Relaxed structures: ScOBr on WSTe

In the stack, the two sheets are strained by up to about 3% to share a cell.

The stack (Br16O16S12Sc16Te12W12), relaxed in r2SCAN+rVV10:
84
Lattice="8.7621 0 0 2.6823 13.058 0 0 0 26.8909" pbc="T T F"
S 6.887 0.362 6.986
S 1.27 1.449 6.988
S 4.415 2.539 6.988
S 7.558 3.627 6.988
S 1.939 4.716 6.987
S 5.085 5.802 6.987
S 8.229 6.888 6.988
S 2.612 7.974 6.987
S 5.756 9.065 6.984
S 8.898 10.156 6.982
S 3.28 11.246 6.981
S 6.426 12.333 6.982
W 0.001 0.004 8.473
W 3.147 1.09 8.474
W 6.292 2.178 8.474
W 0.674 3.267 8.475
W 3.817 4.355 8.476
W 6.96 5.444 8.478
W 1.343 6.532 8.477
W 4.488 7.619 8.475
W 7.633 8.706 8.469
W 2.015 9.794 8.466
W 5.158 10.885 8.466
W 8.301 11.975 8.47
Te 6.888 0.36 10.387
Te 1.273 1.449 10.387
Te 4.418 2.536 10.385
Te 7.559 3.625 10.385
Te 1.939 4.714 10.387
Te 5.083 5.803 10.39
Te 8.228 6.893 10.391
Te 2.613 7.984 10.386
Te 5.759 9.073 10.377
Te 8.901 10.157 10.369
Te 3.279 11.24 10.372
Te 6.423 12.327 10.381
Br 4.696 0.175 14.095
Br 8.31 1.802 14.092
Br 3.171 3.438 14.093
Br 6.793 5.067 14.092
Br 1.65 6.698 14.092
Br 5.267 8.323 14.099
Br 8.894 9.963 14.106
Br 3.758 11.599 14.103
Sc 0.31 0.171 16.072
Sc 3.932 1.804 16.07
Sc 7.552 3.434 16.069
Sc 2.411 5.067 16.069
Sc 6.032 6.698 16.071
Sc 9.654 8.331 16.072
Sc 4.512 9.962 16.073
Sc 8.134 11.597 16.072
O 2.121 0.986 16.711
O 5.742 2.619 16.711
O 9.363 4.25 16.711
O 4.222 5.882 16.712
O 7.842 7.515 16.711
O 2.702 9.147 16.712
O 6.323 10.779 16.711
O 9.944 12.412 16.712
O 4.691 0.17 17.258
O 8.312 1.803 17.259
O 3.171 3.434 17.258
O 6.792 5.066 17.258
O 1.652 6.699 17.257
O 5.273 8.331 17.26
O 8.894 9.963 17.26
O 3.752 11.596 17.26
Sc 6.502 0.986 17.907
Sc 1.361 2.619 17.906
Sc 4.982 4.251 17.907
Sc 8.603 5.882 17.906
Sc 3.462 7.515 17.907
Sc 7.083 9.147 17.907
Sc 10.704 10.779 17.908
Sc 5.563 12.412 17.906
Br 2.121 0.986 19.872
Br 5.742 2.618 19.873
Br 9.363 4.251 19.873
Br 4.222 5.883 19.873
Br 7.843 7.515 19.872
Br 2.702 9.146 19.873
Br 6.323 10.78 19.873
Br 9.944 12.412 19.873
